Relaxed structures: amorphous C80Si20 at 2.924 g/cm³

A learned potential made each cell by melting and quenching, and DFT then relaxed it at 0 K.

A cell of the glass, at a fixed density (C80Si20), relaxed in r2SCAN+rVV10:
100
Lattice="9.5269 0 0 0 9.5269 0 0 0 9.5269" pbc="T T T"
C 8.604 2.272 0.313
C 4.628 3.32 0.614
Si 0.824 4.49 0.648
C 5.242 1.837 0.697
C 5.564 5.627 0.735
C 5.86 4.154 0.903
C 0.303 1.861 1.113
C 1.278 2.857 1.212
C 4.04 7.488 1.212
C 4.381 6.057 1.299
Si 7.108 1.747 1.41
C 3.522 3.754 1.505
C 7.691 9.43 1.478
C 4.434 0.998 1.578
C 2.577 2.681 1.594
Si 0.111 7.369 1.604
C 2.053 0.244 1.673
C 0.619 0.634 1.664
C 3.072 1.332 1.786
C 3.392 5.118 1.8
C 0.845 5.64 2.081
C 9.112 9.188 2.061
Si 4.955 8.92 2.242
C 6.425 3.862 2.41
C 8.12 6.601 2.529
Si 2.588 8.036 2.518
C 6.748 8.684 2.518
C 2.311 5.735 2.64
C 7.22 2.823 2.856
C 6.786 7.089 2.886
C 9.186 5.576 3.123
C 5.758 6.494 3.634
C 9.107 6.977 3.56
C 8.882 9.266 3.571
C 3.987 8.851 3.739
C 7.397 9.141 3.811
Si 3.233 2.092 3.873
Si 5.642 4.669 3.88
C 7.935 2.703 4.225
C 1.449 2.345 4.257
Si 9.375 1.393 4.439
Si 9.087 4.265 4.422
Si 2.578 4.989 4.393
C 1.249 3.69 4.482
C 4.034 3.752 4.467
C 9.325 8.061 4.487
Si 4.437 7.344 4.623
Si 1.646 8.001 4.641
C 3.888 0.532 4.691
C 7.194 8.923 5.16
C 5.213 0.807 5.351
C 2.744 6.623 5.363
C 5.61 2.089 5.544
C 7.009 2.754 5.544
C 6.501 4.171 5.579
C 8.459 8.402 5.732
C 4.513 3.156 5.842
C 7.441 5.154 5.924
C 5.997 9.214 6.029
Si 2.625 0.033 6.125
C 7.042 6.42 6.103
C 8.817 4.847 6.261
C 5.039 8.019 6.317
C 5.678 6.686 6.451
C 8.201 7.174 6.544
Si 0.175 0.222 6.575
C 5.412 4.197 6.612
C 7.911 2.54 6.757
C 4.915 5.579 6.797
C 9.32 6.196 6.853
C 2.889 6.866 6.92
C 8.928 3.523 6.963
C 3.7 8.255 7.09
Si 3.499 2.399 7.328
C 6.52 0.26 7.434
C 3.663 5.7 7.429
C 7.572 1.407 7.615
Si 1.415 1.741 7.93
Si 1.315 6.514 7.878
C 8.445 6.829 8.027
C 0.43 3.465 8.07
C 5.552 3.834 8.084
C 3.155 4.715 8.257
Si 4.907 0.962 8.442
C 1.627 4.746 8.507
Si 9.188 8.441 8.527
C 3.857 8.919 8.588
C 6.691 8.873 8.578
C 4.178 3.655 8.66
C 7.6 5.946 8.829
C 8.082 1.249 8.894
C 7.787 4.56 8.955
C 6.496 3.953 9.063
C 5.898 7.731 9.093
C 8.915 3.679 9.284
C 1.134 7.785 9.344
Si 2.152 9.341 9.302
C 6.398 6.453 9.445
C 4.572 8.029 9.479
C 7.742 9.407 9.455

A cell of the glass, at a fixed density (C80Si20), relaxed in r2SCAN+rVV10:
100
Lattice="9.5269 0 0 0 9.5269 0 0 0 9.5269" pbc="T T T"
C 0.416 1.684 0.007
C 8.884 3.867 0.055
Si 5.762 4.324 0.052
C 8.484 7.246 0.062
C 7.12 7.381 0.063
C 0.836 0.424 0.248
Si 3.412 1.967 0.338
C 0.174 2.788 0.949
C 7.603 4.165 0.936
C 4.912 3.017 1.017
Si 4.582 7.332 1.05
C 1.292 7.844 1.219
Si 4.283 0.047 1.31
C 6.075 2.23 1.45
C 9.487 5.722 1.405
C 6.5 7.22 1.393
C 9.328 7.217 1.353
C 7.301 2.834 1.482
Si 1.887 3.615 1.542
C 1.076 9.35 1.566
C 5.91 0.825 1.712
C 8.562 2.21 1.918
C 7.053 0.161 2
C 8.161 5.169 2.03
C 8.339 0.765 2.059
C 1.124 5.22 2.205
C 6.929 5.977 2.189
C 9.277 9.347 2.22
Si 4 4.085 2.301
C 3.968 6.028 2.3
Si 2.255 6.658 2.394
C 7.14 8.242 2.408
Si 2.451 0.766 2.518
C 8.688 8.013 2.537
C 6.155 5.817 3.306
C 4.885 6.514 3.267
C 8.667 4.686 3.477
C 0.577 5.201 3.598
Si 8.624 2.821 3.714
C 6.404 8.28 3.73
C 5.03 7.822 3.823
C 9.162 7.672 3.965
C 0.601 6.611 4.218
C 2.091 6.854 4.298
Si 3.334 1.824 4.408
Si 4.722 3.563 4.381
C 4.062 8.545 4.527
Si 1.561 0.065 4.633
C 1.572 4.567 4.583
C 6.648 5.617 4.635
C 6.827 9.252 4.633
C 4.448 0.372 4.691
C 5.798 0.663 4.744
C 8.083 5.33 4.736
Si 6.584 2.359 4.795
C 2.499 5.536 4.893
C 8.826 6.611 4.996
C 2.722 8.068 4.963
C 9.45 8.834 4.985
Si 0.853 2.999 5.278
C 8.069 9.371 5.459
C 1.963 1.59 5.636
C 5.847 5.893 5.701
Si 4.11 5.242 5.765
C 8.225 1.064 6.329
Si 8.751 4.377 6.326
C 8.717 7.195 6.377
C 0.39 8.188 6.419
C 7.661 8.261 6.446
C 7.104 2.007 6.588
Si 2.265 7.86 6.8
C 5.889 1.311 7.212
Si 2.97 1.507 7.226
C 9.144 0.894 7.335
C 4.732 2.16 7.282
C 7.527 3.276 7.35
Si 6.645 5.784 7.307
C 8.575 6.009 7.317
C 4.988 3.502 7.429
C 6.742 8.438 7.407
C 3.934 4.517 7.483
C 0.316 9.219 7.506
C 3.257 9.27 7.487
C 5.791 9.515 7.551
Si 2.183 3.828 7.756
C 6.301 4.026 7.827
C 4.529 8.839 7.855
C 9.254 1.898 8.333
C 6.307 7.305 8.334
C 4.797 7.529 8.334
C 8.547 3.058 8.374
C 2.26 6.783 8.509
C 8.945 6.265 8.675
C 0.909 8.978 8.743
C 1.623 5.336 8.85
C 4.037 5.15 8.927
C 3.791 6.627 8.911
C 1.568 7.843 9.271
C 2.683 4.521 9.507
C 0.149 5.252 9.454

A cell of the glass, at a fixed density (C80Si20), relaxed in r2SCAN+rVV10:
100
Lattice="9.5269 0 0 0 9.5269 0 0 0 9.5269" pbc="T T T"
C 1.165 2.729 0.026
C 4.239 4.228 0.1
C 5.755 9.205 0.204
C 4.823 1.943 0.323
C 0.293 6.719 0.799
C 2.329 5.295 0.943
C 6.285 6.425 0.988
C 8.046 2.47 1.118
C 3.854 1.682 1.221
C 1.041 5.559 1.272
C 3.451 4.307 1.43
Si 8.166 4.317 1.362
Si 2.601 8.519 1.435
C 5.037 8.931 1.354
C 1.125 0.149 1.643
C 6.571 5.138 1.587
Si 8.74 9.474 1.649
C 3.92 0.292 1.688
Si 1.23 3.02 1.945
C 7.8 1.514 2.043
C 3.155 2.819 2.006
C 0.31 4.671 2.217
Si 8.946 7.374 2.318
C 5.67 4.501 2.371
Si 5.706 7.571 2.385
C 4.314 5.072 2.451
C 2.955 7.36 2.78
C 4.23 6.614 2.861
C 7.355 7.208 3.206
Si 1.24 0.632 3.427
C 7.188 1.796 3.376
C 3.826 2.452 3.356
Si 3.8 0.604 3.467
Si 5.643 2.974 3.481
C 0.594 6.724 3.642
C 2.062 6.741 3.603
C 0.743 2.393 3.709
C 0.333 5.182 3.725
C 4.08 5.55 3.896
Si 7.143 5.671 4.231
C 1.628 4.636 4.3
C 2.631 5.606 4.252
C 5.113 9.189 4.309
Si 8.515 2.812 4.386
C 1.75 3.269 4.381
Si 6.849 0.238 4.493
C 7.68 8.032 4.493
C 8.688 4.647 4.559
C 3.056 2.667 4.699
C 5.3 5.277 4.747
Si 0.065 7.746 5.054
C 0.66 9.454 5.081
C 5.32 3.778 5.159
Si 2.408 0.915 5.42
C 7.058 7.032 5.501
C 4.543 8.639 5.536
C 4.039 3.182 5.696
C 5.689 6.394 5.807
C 9.241 0.729 5.939
C 7.644 1.027 6.07
C 7.806 2.559 6.13
C 4.734 7.431 6.148
C 3.644 9.441 6.241
Si 6.413 3.767 6.638
C 0.326 1.689 6.718
Si 9.353 4.68 6.659
C 0.103 6.835 6.683
C 1.74 1.577 6.952
C 4.02 2.774 6.989
Si 7.893 7.343 7.01
C 8.974 2.765 7.061
C 5.923 5.591 7.128
C 6.97 0.614 7.312
C 4.176 7.138 7.373
C 3.301 9.315 7.575
C 2.762 2.373 7.692
C 5.347 2.78 7.769
C 1.53 4.568 7.793
C 4.642 5.871 7.801
C 0.844 6.846 7.923
C 7.356 8.877 7.923
C 6.005 1.39 7.957
C 2.493 0.891 8.103
C 8.018 5.066 8.062
C 7.059 6.15 8.063
C 1.801 5.818 8.221
C 3.508 8.07 8.211
C 1.962 3.35 8.471
C 4.063 5.404 8.909
Si 8.929 2.769 8.969
C 6.548 8.301 9.011
Si 8.964 9.09 8.969
C 0.284 7.416 9.102
C 5.552 0.937 9.186
C 4.927 3.161 9.162
C 8.495 4.494 9.15
C 2.83 6.113 9.336
C 6.658 6.9 9.284
C 3.045 7.609 9.446
Si 1.292 0.903 9.472
